Relaxed point defects in Ba3Sr4O7 (R-3m)

Each is one defect in a periodic cell, named by the atoms that it adds and removes. Nearby atoms may have rearranged, and its site needn't be the most stable one. Unless it was free, the lattice is the bulk crystal's, which may come from another functional.

O in place of one Sr atom (Ba21O50Sr27, charge -3, atomic moments summing to 0.9 μB), relaxed in r2SCAN:
98
Lattice="-7.5136 -6.507 0 1.8784 -9.7605 0 -3.7568 -2.169 21.6124" pbc="T T T"
Ba -3.728 -12.981 0.004
Ba 0.023 -6.669 0.025
Ba -7.363 -6.494 0.008
Ba -3.618 -6.368 0
Ba -5.707 -9.734 0.142
Ba -1.725 -3.032 0.475
O -0.126 -10.32 1.115
O -5.358 -7.485 1.473
O 0.064 -4.641 1.511
O -5.539 -14.128 1.676
O -3.778 -10.859 1.657
O -1.903 -7.571 1.696
O -3.739 -4.274 1.666
O -1.517 -1.85 2.99
Sr -5.666 -11.929 3.14
Sr 0.076 -8.88 3.055
Sr -3.786 -8.673 3.107
Sr -5.646 -5.496 3.132
Sr -2.003 -11.975 3.17
Sr -1.826 -5.407 3.161
O -3.752 -13.038 4.599
O -1.877 -9.769 4.598
O -3.767 -6.597 4.577
O 0.005 -6.508 4.583
O -5.41 -9.928 4.742
O -7.369 -6.237 4.769
O -2.069 -3.618 4.899
Ba -1.727 -1.236 5.803
Ba -5.664 -7.693 6.119
Ba -7.479 -10.852 6.176
Ba -1.841 -7.629 6.197
Ba -5.657 -14.036 6.278
Ba -3.646 -10.9 6.286
Ba -3.877 -4.473 6.306
O -7.501 -8.713 7.917
O -3.736 -8.684 7.944
O -0.011 -8.682 7.937
O -1.869 -12.009 7.996
O -5.607 -11.916 8.036
O -5.68 -5.487 8.048
O -1.863 -5.482 7.972
Sr -7.514 -13.025 9.347
Sr -5.625 -9.77 9.332
Sr -1.829 -9.805 9.296
Sr -7.539 -6.555 9.278
Sr -3.761 -6.555 9.341
Sr -1.869 -3.271 9.277
Sr -3.754 -13.045 9.389
O -7.507 -10.854 10.845
O -3.743 -10.856 10.848
O -9.385 -7.611 10.831
O -1.868 -7.613 10.844
O -5.641 -14.112 10.855
O -5.624 -7.623 10.85
O -3.745 -4.363 10.85
Sr -7.502 -15.191 12.249
Sr -1.861 -11.941 12.248
Sr -7.504 -8.684 12.243
Sr -5.635 -5.443 12.247
Sr -1.875 -5.425 12.249
Sr -5.631 -11.937 12.257
Sr -3.737 -8.696 12.255
O -7.498 -13.013 13.714
O -3.745 -13.018 13.707
O -9.384 -9.761 13.714
O -5.623 -9.764 13.721
O -1.867 -9.767 13.716
O -7.504 -6.513 13.709
O -3.747 -6.503 13.706
Ba -5.617 -14.092 15.393
Ba -3.74 -10.852 15.395
Ba -7.508 -10.833 15.375
Ba -9.374 -7.579 15.391
Ba -5.611 -7.577 15.385
Ba -1.874 -7.578 15.377
Ba -3.747 -4.332 15.402
O -7.498 -15.151 16.998
O -9.384 -11.913 17.006
O -5.637 -11.933 16.995
O -1.858 -11.918 17
O -3.73 -8.658 16.983
O -7.493 -8.644 16.979
O -5.618 -5.402 17.031
Sr -7.534 -12.988 18.492
Sr -9.373 -9.725 18.51
Sr -5.615 -9.73 18.461
Sr -1.86 -9.737 18.488
Sr -3.746 -13.017 18.59
Sr -7.453 -6.458 18.553
Sr -3.75 -6.481 18.59
O -7.553 -10.76 19.782
O -3.74 -10.823 19.756
O -5.568 -7.609 19.846
O -9.351 -14.075 19.924
O -5.66 -14.066 19.914
O -9.36 -7.513 19.855
O -3.717 -4.316 19.933
Ba -5.831 -11.828 21.51

Ba in place of one O atom (Ba22O48Sr28, charge +2, atomic moments summing to 0.7 μB), loosely relaxed in r2SCAN:
98
Lattice="-7.5136 -6.507 0 1.8784 -9.7605 0 -3.7568 -2.169 21.6124" pbc="T T T"
O -3.952 -10.809 1.635
O -5.56 -14.067 1.72
O 0.153 -10.839 1.692
O -1.845 -7.699 1.72
O -5.705 -7.572 1.687
O -0.08 -4.403 1.688
Sr -1.91 -9.964 2.312
Sr -5.595 -11.863 3.139
Sr -7.574 -8.763 3.126
Ba -1.854 -12.775 3.166
Sr -1.656 -5.66 3.21
Sr -5.814 -5.555 3.212
Sr 0.346 -8.521 3.28
Sr -4.107 -8.408 3.262
O -3.787 -6.326 4.476
O -3.875 -13.122 4.616
O -5.644 -9.723 4.607
O -1.865 -9.704 4.62
O -7.49 -6.58 4.611
O 0.087 -6.546 4.626
O -1.763 -3.425 4.626
Ba -7.474 -10.888 6.336
Ba -3.733 -10.89 6.251
Ba -0.016 -10.907 6.264
Ba -1.878 -7.627 6.336
Ba -5.606 -14.117 6.417
Ba -5.676 -7.623 6.404
Ba -3.741 -4.433 6.426
O -5.592 -11.963 7.94
O -1.876 -11.967 7.894
O -7.517 -8.692 7.917
O -3.749 -8.716 7.887
O -0.032 -8.727 7.884
O -1.863 -5.471 7.942
O -5.616 -5.474 7.969
Sr -7.513 -13.049 9.417
Sr -3.742 -13.038 9.421
Sr -5.615 -9.816 9.4
Sr -1.877 -9.812 9.382
Sr -3.754 -6.559 9.439
Sr -7.528 -6.547 9.416
Sr -1.866 -3.284 9.4
O -5.638 -14.136 10.799
O -7.504 -10.879 10.792
O -3.751 -10.881 10.805
O -5.641 -7.642 10.798
O -1.871 -7.638 10.798
O -3.742 -4.376 10.805
O -1.877 -1.123 10.799
Sr -7.518 -15.223 12.259
Sr -5.637 -11.97 12.263
Sr -1.871 -11.967 12.257
Sr -7.511 -8.719 12.267
Sr -3.755 -8.721 12.255
Sr -5.638 -5.463 12.252
Sr -1.863 -5.459 12.255
O -7.507 -13.058 13.698
O -3.764 -13.055 13.688
O -9.388 -9.805 13.68
O -5.633 -9.806 13.689
O -1.883 -9.807 13.685
O -7.513 -6.534 13.681
O -3.755 -6.542 13.663
Ba -5.632 -14.144 15.339
Ba -7.517 -10.881 15.332
Ba -3.757 -10.891 15.329
Ba -9.386 -7.634 15.339
Ba -5.637 -7.616 15.311
Ba -1.901 -7.643 15.309
Ba -3.746 -4.386 15.312
O -7.545 -15.227 16.989
O -9.418 -11.975 17.014
O -5.647 -11.954 17.044
O -1.866 -11.962 17.005
O -7.511 -8.72 17.003
O -3.755 -8.701 17.027
O -5.609 -5.485 16.998
Sr -7.587 -13.095 18.34
Sr -3.7 -13.096 18.321
Sr -9.404 -9.795 18.428
Sr -1.875 -9.805 18.434
Sr -5.629 -9.737 18.36
Sr -7.529 -6.557 18.42
Sr -3.761 -6.551 18.449
O -5.638 -14.192 19.737
O -9.387 -14.105 19.939
O -7.564 -10.873 19.876
O -3.739 -10.842 19.854
O -3.811 -4.324 19.918
O -9.345 -7.633 19.968
O -5.654 -7.634 19.967
Ba -5.626 -12.059 20.969
Ba -7.563 -15.155 21.505
Ba -7.5 -8.812 21.49
Ba -5.6 -5.408 21.506
Ba -9.454 -11.947 21.572
Ba -1.886 -11.919 21.565
Ba -3.766 -8.725 21.572

Ba in place of one O atom (Ba22O48Sr28, charge +4), relaxed in r2SCAN:
98
Lattice="-7.5136 -6.507 0 1.8784 -9.7605 0 -3.7568 -2.169 21.6124" pbc="T T T"
Ba -5.638 -9.76 0.012
O -5.583 -14.143 1.694
O -0.065 -10.883 1.694
O -3.659 -10.846 1.657
O -5.672 -7.497 1.659
O -1.871 -7.526 1.697
O -0.057 -4.424 1.665
Ba -3.739 -4.339 2.635
Sr -5.42 -11.952 3.089
Sr -7.64 -8.85 3.087
Sr 0.004 -8.68 3.125
Sr -3.845 -8.479 3.089
Sr -1.891 -11.238 3.289
Sr -6.224 -5.768 3.293
Sr -1.272 -5.77 3.294
O -3.487 -13.086 4.211
O -3.824 -6.245 4.235
O -2.065 -3.451 4.234
O -5.633 -9.758 4.512
O -1.947 -9.404 4.63
O -7.783 -6.747 4.629
O 0.355 -6.622 4.629
Ba -7.477 -10.823 6.32
Ba -3.798 -10.825 6.322
Ba -5.635 -7.638 6.318
Ba -3.759 -4.339 6.308
Ba -5.621 -14.135 6.426
Ba -0.038 -10.848 6.418
Ba -1.869 -7.562 6.421
O -5.666 -11.919 7.843
O -7.489 -8.655 7.843
O -3.754 -8.71 7.846
O -1.953 -11.957 7.86
O -0.004 -8.674 7.863
O -5.574 -5.472 7.861
O -1.866 -5.344 7.857
Sr -7.518 -12.994 9.435
Sr -3.744 -13.011 9.423
Sr -5.637 -9.765 9.421
Sr -1.898 -9.775 9.431
Sr -7.499 -6.521 9.433
Sr -3.768 -6.494 9.422
Sr -1.886 -3.269 9.421
O -5.637 -14.1 10.762
O -7.516 -10.84 10.781
O -3.761 -10.845 10.783
O 0.001 -10.843 10.766
O -5.635 -7.593 10.776
O -1.88 -7.593 10.763
O -3.759 -4.337 10.785
Sr -7.513 -15.181 12.273
Sr -5.636 -11.933 12.274
Sr -1.873 -11.932 12.278
Sr -7.515 -8.677 12.279
Sr -3.762 -8.666 12.277
Sr -5.638 -5.422 12.281
Sr -1.881 -5.425 12.277
O -7.513 -13.013 13.696
O -3.76 -13.013 13.696
O -9.393 -9.759 13.697
O -5.635 -9.762 13.696
O -1.878 -9.76 13.69
O -7.518 -6.506 13.696
O -3.757 -6.505 13.699
Ba -5.636 -14.099 15.343
Ba -7.514 -10.836 15.339
Ba -3.754 -10.84 15.322
Ba -9.392 -7.587 15.344
Ba -5.637 -7.587 15.341
Ba -1.873 -7.595 15.337
Ba -3.762 -4.335 15.34
O -7.514 -15.172 17.065
O -9.391 -11.931 17.054
O -5.638 -11.928 17.053
O -1.878 -11.931 17.057
O -7.519 -8.68 17.065
O -3.755 -8.672 17.056
O -5.627 -5.426 17.068
Sr -7.515 -12.987 18.41
Sr -3.764 -12.987 18.393
Sr -9.408 -9.774 18.405
Sr -5.612 -9.766 18.396
Sr -1.893 -9.774 18.393
Sr -7.516 -6.504 18.414
Sr -3.732 -6.511 18.407
O -3.753 -10.844 19.924
O -9.371 -14.08 19.977
O -5.635 -14.121 19.994
O -7.541 -10.836 19.978
O -9.376 -7.582 19.995
O -5.652 -7.581 19.988
O -3.749 -4.362 19.972
Ba -7.622 -15.115 21.375
Ba -7.512 -8.799 21.372
Ba -5.522 -5.36 21.367
Ba -5.605 -11.936 21.518
Ba -1.884 -11.899 21.524
Ba -3.781 -8.691 21.523

Ba in place of one O atom (Ba22O48Sr28, charge -2), loosely relaxed in r2SCAN:
98
Lattice="-7.5136 -6.507 0 1.8784 -9.7605 0 -3.7568 -2.169 21.6124" pbc="T T T"
Ba -5.557 -16.184 0.027
Ba -5.623 -9.76 0.018
Ba -1.847 -9.849 0.023
Ba -0.096 -6.473 0.02
O 0.056 -10.771 1.74
O 0.103 -4.39 1.738
Ba -3.756 -4.348 1.7
O -5.728 -14.109 1.766
O -3.783 -10.722 1.757
O -5.738 -7.672 1.755
O -1.824 -7.699 1.753
Sr -5.54 -11.945 3.1
Sr -7.574 -8.773 3.094
Sr -0.003 -8.689 3.129
Sr -3.803 -8.597 3.099
Sr -1.893 -11.645 3.227
Sr -5.902 -5.584 3.241
Sr -1.623 -5.592 3.232
O -3.774 -13.002 4.644
O -3.772 -6.514 4.626
O -5.641 -9.765 4.657
O -1.887 -9.705 4.661
O -7.565 -6.552 4.666
O 0.053 -6.543 4.661
O -1.844 -3.255 4.665
Ba -3.757 -4.341 6.155
Ba -5.633 -14.096 6.293
Ba 0 -10.861 6.288
Ba -7.501 -10.843 6.266
Ba -3.77 -10.842 6.262
Ba -5.635 -7.611 6.267
Ba -1.891 -7.593 6.285
O -1.888 -11.928 7.949
O -5.639 -5.434 7.946
O -1.875 -5.428 7.947
O -5.631 -11.935 7.961
O -7.509 -8.683 7.957
O -3.761 -8.681 7.955
O -0.006 -8.676 7.957
Sr -7.517 -13.013 9.377
Sr -3.744 -13.02 9.356
Sr -5.636 -9.764 9.38
Sr -1.88 -9.764 9.375
Sr -7.512 -6.507 9.374
Sr -3.761 -6.494 9.356
Sr -1.89 -3.263 9.352
O -5.632 -14.1 10.812
O -7.519 -10.844 10.812
O -3.755 -10.845 10.813
O -5.638 -7.589 10.812
O -1.881 -7.587 10.813
O -3.755 -4.339 10.811
O -1.878 -1.087 10.81
Sr -7.511 -15.182 12.264
Sr -5.634 -11.929 12.26
Sr -1.875 -11.926 12.263
Sr -7.516 -8.673 12.269
Sr -3.76 -8.668 12.262
Sr -5.635 -5.422 12.268
Sr -1.878 -5.421 12.267
O -7.508 -13.012 13.673
O -3.761 -13.011 13.666
O -9.391 -9.752 13.673
O -5.635 -9.75 13.669
O -1.872 -9.755 13.668
O -7.516 -6.5 13.677
O -3.758 -6.505 13.673
Ba -5.63 -14.101 15.394
Ba -7.511 -10.838 15.369
Ba -3.754 -10.84 15.355
Ba -9.387 -7.587 15.394
Ba -5.642 -7.581 15.389
Ba -1.875 -7.59 15.371
Ba -3.76 -4.333 15.367
O -9.391 -11.922 16.944
O -7.52 -15.176 16.967
O -5.622 -11.914 16.958
O -1.89 -11.92 16.954
O -7.505 -8.679 16.971
O -3.757 -8.677 16.953
O -5.625 -5.405 16.969
Sr -7.509 -13.002 18.463
Sr -3.749 -12.983 18.478
Sr -9.394 -9.756 18.468
Sr -5.618 -9.769 18.485
Sr -1.897 -9.757 18.481
Sr -7.517 -6.506 18.534
Sr -3.747 -6.507 18.459
O -9.435 -14.058 19.825
O -5.623 -14.043 19.782
O -7.504 -10.896 19.823
O -9.448 -7.612 19.756
O -5.583 -7.61 19.775
O -3.722 -4.294 19.841
O -3.747 -10.832 19.904
Ba -7.639 -15.102 21.449
Ba -5.519 -5.349 21.431
Ba -7.499 -8.824 21.454

Ba in place of one O atom (Ba22O48Sr28, charge -1, atomic moments summing to 0.6 μB), loosely relaxed in r2SCAN:
98
Lattice="-7.5136 -6.507 0 1.8784 -9.7605 0 -3.7568 -2.169 21.6124" pbc="T T T"
Ba -5.565 -16.184 0.02
Ba -5.623 -9.759 0.015
Ba -1.843 -9.843 -0.002
Ba -0.108 -6.473 0.011
O -3.737 -10.785 1.736
O 0.036 -10.762 1.73
O -5.732 -7.688 1.746
O 0.121 -4.392 1.733
Ba -3.74 -4.346 1.736
O -5.75 -14.107 1.761
O -1.876 -7.652 1.757
Sr -5.528 -11.948 3.107
Sr -7.58 -8.775 3.094
Sr -0.01 -8.687 3.133
Sr -3.818 -8.598 3.105
Sr -5.929 -5.592 3.238
Sr -1.885 -11.596 3.258
Sr -1.572 -5.604 3.25
O -3.752 -13.011 4.629
O -5.649 -9.768 4.648
O -3.778 -6.51 4.595
O -1.912 -3.298 4.574
O -1.892 -9.692 4.669
O -7.589 -6.566 4.652
O 0.072 -6.544 4.667
Ba -3.763 -4.352 6.175
Ba -5.63 -14.103 6.306
Ba -0.001 -10.863 6.31
Ba -7.507 -10.834 6.281
Ba -3.782 -10.844 6.285
Ba -5.636 -7.609 6.272
Ba -1.893 -7.591 6.307
O -5.649 -11.932 7.937
O -1.89 -11.933 7.933
O -7.515 -8.685 7.937
O -3.766 -8.681 7.942
O -0.01 -8.691 7.933
O -5.638 -5.439 7.94
O -1.874 -5.423 7.937
Sr -7.52 -13.013 9.38
Sr -3.748 -13.023 9.364
Sr -5.64 -9.762 9.386
Sr -1.885 -9.768 9.381
Sr -7.51 -6.511 9.38
Sr -3.762 -6.497 9.366
Sr -1.892 -3.265 9.368
O -5.635 -14.101 10.802
O -7.517 -10.847 10.807
O -3.758 -10.847 10.804
O -5.638 -7.592 10.807
O -1.879 -7.59 10.806
O -3.759 -4.338 10.805
O -1.88 -1.085 10.804
Sr -7.51 -15.182 12.267
Sr -5.633 -11.933 12.262
Sr -1.874 -11.927 12.263
Sr -7.517 -8.674 12.267
Sr -3.757 -8.669 12.263
Sr -5.636 -5.422 12.267
Sr -1.879 -5.421 12.267
O -7.508 -13.01 13.675
O -3.757 -13.012 13.672
O -9.39 -9.753 13.677
O -5.633 -9.752 13.672
O -1.872 -9.756 13.672
O -7.511 -6.502 13.681
O -3.758 -6.503 13.678
Ba -3.752 -10.84 15.348
Ba -5.632 -14.096 15.38
Ba -7.507 -10.838 15.364
Ba -9.383 -7.583 15.38
Ba -5.636 -7.584 15.382
Ba -1.87 -7.587 15.363
Ba -3.755 -4.331 15.362
O -7.517 -15.172 16.983
O -9.386 -11.915 16.965
O -5.618 -11.913 16.974
O -1.88 -11.914 16.976
O -7.505 -8.675 16.983
O -3.745 -8.678 16.972
O -5.622 -5.4 16.98
Sr -7.504 -12.994 18.456
Sr -3.743 -12.986 18.475
Sr -9.397 -9.754 18.455
Sr -5.611 -9.762 18.469
Sr -1.893 -9.763 18.469
Sr -7.505 -6.492 18.502
Sr -3.744 -6.504 18.45
O -9.427 -14.065 19.849
O -5.625 -14.04 19.804
O -7.498 -10.877 19.849
O -9.412 -7.59 19.804
O -5.593 -7.596 19.784
O -3.741 -10.829 19.918
O -3.709 -4.293 19.86
Ba -7.668 -15.113 21.43
Ba -7.503 -8.82 21.422
Ba -5.492 -5.359 21.439

Sr in place of one O atom (Ba21O48Sr29, charge +2), relaxed in r2SCAN:
98
Lattice="-7.5136 -6.507 0 1.8784 -9.7605 0 -3.7568 -2.169 21.6124" pbc="T T T"
O -5.715 -14.103 1.62
O 0.034 -10.785 1.616
O -3.749 -10.736 1.6
O -1.847 -7.661 1.625
O -5.736 -7.643 1.61
O 0.092 -4.405 1.606
Sr -1.891 -11.374 2.932
Sr -6.104 -5.705 2.933
Sr -1.405 -5.693 2.942
Sr -5.489 -11.922 3.069
Sr -7.581 -8.814 3.062
Sr 0.002 -8.677 3.089
Sr -3.842 -8.557 3.065
Sr -3.756 -4.33 3.89
O -5.634 -9.759 4.534
O -7.606 -6.587 4.548
O 0.12 -6.548 4.543
O -3.736 -12.961 4.568
O -1.901 -9.639 4.551
O -3.81 -6.511 4.555
O -1.843 -3.297 4.567
Ba -5.656 -7.605 6.25
Ba -5.613 -14.107 6.263
Ba -7.493 -10.858 6.25
Ba -0.017 -10.862 6.261
Ba -3.759 -10.823 6.251
Ba -1.882 -7.569 6.264
Ba -3.758 -4.343 6.902
O -5.611 -11.94 7.884
O -7.53 -8.69 7.883
O -0.002 -8.678 7.861
O -3.758 -8.648 7.882
O -1.893 -11.869 7.975
O -5.683 -5.47 7.98
O -1.812 -5.437 7.976
Sr -7.507 -13.026 9.375
Sr -5.634 -9.762 9.367
Sr -1.874 -9.752 9.377
Sr -7.524 -6.509 9.376
Sr -3.831 -12.966 9.473
Sr -3.764 -6.597 9.475
Sr -1.798 -3.217 9.473
O -5.645 -14.095 10.816
O -7.492 -10.839 10.808
O -3.772 -10.834 10.81
O -9.385 -7.584 10.813
O -5.638 -7.613 10.809
O -1.874 -7.601 10.815
O -3.756 -4.338 10.757
Sr -7.513 -15.184 12.262
Sr -5.656 -11.918 12.284
Sr -1.874 -11.926 12.263
Sr -7.494 -8.664 12.28
Sr -3.754 -8.7 12.28
Sr -5.639 -5.423 12.263
Sr -1.877 -5.425 12.263
O -7.521 -13.008 13.694
O -3.752 -13.016 13.682
O -9.394 -9.762 13.681
O -5.634 -9.76 13.71
O -1.882 -9.768 13.698
O -7.506 -6.505 13.693
O -3.756 -6.505 13.679
Ba -5.638 -14.097 15.33
Ba -3.756 -10.852 15.336
Ba -7.519 -10.842 15.34
Ba -9.389 -7.592 15.33
Ba -5.629 -7.583 15.341
Ba -1.877 -7.59 15.331
Ba -3.755 -4.338 15.325
O -7.509 -15.18 17.01
O -9.395 -11.93 17.023
O -5.643 -11.932 17.014
O -1.871 -11.936 17.014
O -7.518 -8.672 17.014
O -3.754 -8.67 17.011
O -5.634 -5.423 17.015
Sr -7.52 -13.01 18.406
Sr -3.763 -13.016 18.387
Sr -9.391 -9.765 18.409
Sr -1.873 -9.76 18.388
Sr -5.633 -9.75 18.389
Sr -7.513 -6.505 18.411
Sr -3.75 -6.502 18.409
O -3.756 -10.844 19.842
O -9.386 -14.112 19.901
O -5.63 -14.11 19.919
O -7.51 -10.832 19.892
O -9.382 -7.574 19.921
O -5.657 -7.587 19.924
O -3.767 -4.346 19.9
Ba -5.63 -11.879 21.437
Ba -1.914 -11.94 21.439
Ba -3.725 -8.696 21.44
Ba -7.527 -15.157 21.462
Ba -9.395 -11.925 21.536
Ba -7.521 -8.704 21.466
Ba -5.615 -5.406 21.463

Sr in place of one O atom (Ba21O48Sr29, charge +4), relaxed in r2SCAN:
98
Lattice="-7.5136 -6.507 0 1.8784 -9.7605 0 -3.7568 -2.169 21.6124" pbc="T T T"
O -3.686 -10.818 1.647
O -5.598 -14.134 1.683
O -0.055 -10.872 1.686
O -1.864 -7.551 1.685
O -5.691 -7.533 1.65
O -0.036 -4.42 1.66
Sr -3.731 -4.315 2.999
Sr -5.433 -11.94 3.087
Sr -7.63 -8.846 3.084
Sr 0.01 -8.678 3.105
Sr -3.85 -8.486 3.086
Sr -1.906 -11.238 3.221
Sr -6.197 -5.765 3.222
Sr -1.291 -5.762 3.233
O -3.492 -13.07 4.229
O -3.819 -6.24 4.234
O -2.053 -3.437 4.269
O -5.632 -9.755 4.515
O -1.937 -9.439 4.604
O -7.741 -6.706 4.604
O 0.312 -6.606 4.601
Ba -7.483 -10.834 6.306
Ba -3.787 -10.834 6.306
Ba -5.629 -7.627 6.306
Ba -5.616 -14.126 6.39
Ba -0.029 -10.864 6.377
Ba -1.875 -7.567 6.395
Ba -3.76 -4.343 6.413
O -5.658 -11.92 7.834
O -7.487 -8.656 7.827
O -3.753 -8.712 7.835
O -0.001 -8.68 7.83
O -1.939 -11.944 7.871
O -5.594 -5.468 7.874
O -1.86 -5.36 7.871
Sr -7.514 -13.003 9.419
Sr -3.757 -13.012 9.429
Sr -5.637 -9.763 9.413
Sr -1.889 -9.772 9.418
Sr -7.504 -6.521 9.419
Sr -3.767 -6.512 9.426
Sr -1.871 -3.259 9.425
O -5.639 -14.101 10.765
O -7.512 -10.845 10.775
O -3.762 -10.844 10.775
O -5.635 -7.597 10.777
O -1.878 -7.592 10.762
O -3.754 -4.34 10.778
O -1.876 -1.085 10.768
Sr -7.516 -15.184 12.266
Sr -5.639 -11.931 12.276
Sr -1.875 -11.933 12.275
Sr -7.513 -8.678 12.277
Sr -3.755 -8.677 12.274
Sr -5.637 -5.421 12.277
Sr -1.88 -5.426 12.279
O -7.512 -13.015 13.695
O -3.757 -13.015 13.697
O -9.394 -9.759 13.695
O -5.634 -9.762 13.698
O -1.88 -9.764 13.696
O -7.515 -6.506 13.693
O -3.761 -6.509 13.696
Ba -5.636 -14.099 15.338
Ba -7.516 -10.84 15.336
Ba -3.758 -10.845 15.325
Ba -9.388 -7.59 15.338
Ba -5.639 -7.588 15.34
Ba -1.875 -7.591 15.331
Ba -3.759 -4.338 15.337
O -7.518 -15.17 17.062
O -9.394 -11.932 17.071
O -5.644 -11.926 17.059
O -1.878 -11.935 17.058
O -7.524 -8.683 17.063
O -3.752 -8.67 17.056
O -5.625 -5.428 17.062
Sr -7.515 -13 18.408
Sr -3.768 -12.996 18.392
Sr -9.403 -9.765 18.406
Sr -5.616 -9.754 18.397
Sr -1.888 -9.775 18.397
Sr -7.515 -6.505 18.414
Sr -3.747 -6.511 18.409
O -3.758 -10.845 19.917
O -9.336 -14.1 19.987
O -5.637 -14.121 19.989
O -7.543 -10.792 19.989
O -9.375 -7.584 19.992
O -5.657 -7.581 19.987
O -3.787 -4.382 19.982
Ba -7.596 -15.132 21.41
Ba -7.514 -8.767 21.413
Ba -5.551 -5.374 21.404
Ba -5.612 -11.925 21.5
Ba -1.893 -11.906 21.504
Ba -3.773 -8.694 21.503
Ba -9.397 -11.926 21.608

Sr in place of one O atom (Ba21O48Sr29, charge -2), relaxed in r2SCAN:
98
Lattice="-7.5136 -6.507 0 1.8784 -9.7605 0 -3.7568 -2.169 21.6124" pbc="T T T"
Ba -5.566 -16.197 0.024
Ba -5.62 -9.761 0.023
Ba -1.858 -9.832 0.026
Ba -0.079 -6.473 0.022
O 0.05 -10.782 1.748
O 0.081 -4.378 1.745
Sr -3.759 -4.342 1.697
O -5.709 -14.109 1.77
O -3.781 -10.739 1.768
O -5.722 -7.659 1.762
O -1.831 -7.681 1.762
Sr -5.557 -11.941 3.089
Sr -7.563 -8.759 3.086
Sr -0.003 -8.686 3.118
Sr -3.797 -8.609 3.089
Sr -1.89 -11.678 3.197
Sr -5.873 -5.567 3.212
Sr -1.654 -5.571 3.203
O -3.739 -13.027 4.57
O -1.887 -9.723 4.636
O -7.548 -6.539 4.641
O -3.769 -6.472 4.559
O 0.037 -6.531 4.634
O -1.883 -3.27 4.596
O -5.64 -9.764 4.66
Ba -3.764 -10.854 6.243
Ba -7.514 -10.842 6.245
Ba -5.631 -7.6 6.249
Ba -3.76 -4.34 6.155
Ba -5.634 -14.094 6.269
Ba 0.002 -10.862 6.261
Ba -1.891 -7.594 6.261
O -5.637 -11.935 7.936
O -1.882 -11.931 7.936
O -7.508 -8.681 7.934
O -3.761 -8.685 7.929
O -0.006 -8.678 7.923
O -5.64 -5.429 7.934
O -1.88 -5.431 7.933
Sr -7.519 -13.013 9.363
Sr -3.749 -13.018 9.353
Sr -5.635 -9.765 9.368
Sr -1.882 -9.766 9.36
Sr -7.512 -6.508 9.362
Sr -3.758 -6.5 9.355
Sr -1.887 -3.262 9.353
O -5.635 -14.102 10.803
O -7.515 -10.847 10.804
O -3.754 -10.846 10.804
O -0.002 -10.845 10.8
O -5.639 -7.59 10.802
O -1.877 -7.591 10.804
O -3.758 -4.34 10.801
Sr -7.51 -15.183 12.271
Sr -5.632 -11.932 12.265
Sr -1.874 -11.929 12.268
Sr -7.518 -8.673 12.269
Sr -3.759 -8.669 12.264
Sr -5.636 -5.423 12.27
Sr -1.88 -5.422 12.267
O -7.511 -13.011 13.672
O -3.758 -13.012 13.67
O -9.389 -9.755 13.674
O -5.636 -9.753 13.669
O -1.875 -9.757 13.67
O -7.513 -6.503 13.68
O -3.758 -6.505 13.674
Ba -5.632 -14.098 15.401
Ba -7.509 -10.841 15.385
Ba -3.756 -10.839 15.374
Ba -9.389 -7.587 15.403
Ba -5.639 -7.587 15.401
Ba -1.875 -7.591 15.384
Ba -3.756 -4.334 15.383
O -7.517 -15.173 16.976
O -9.39 -11.923 16.968
O -5.624 -11.917 16.974
O -1.888 -11.924 16.969
O -7.51 -8.681 16.979
O -3.754 -8.675 16.97
O -5.624 -5.408 16.976
Sr -7.508 -13.005 18.488
Sr -3.749 -12.993 18.501
Sr -9.391 -9.754 18.496
Sr -5.628 -9.762 18.508
Sr -1.886 -9.753 18.506
Sr -7.516 -6.507 18.544
Sr -3.751 -6.505 18.486
O -5.626 -14.05 19.802
O -9.438 -7.611 19.777
O -5.588 -7.603 19.798
O -9.409 -14.068 19.858
O -7.507 -10.87 19.857
O -3.748 -10.832 19.906
O -3.746 -4.313 19.879
Ba -7.584 -15.131 21.504
Ba -7.5 -8.763 21.514
Ba -5.575 -5.376 21.483
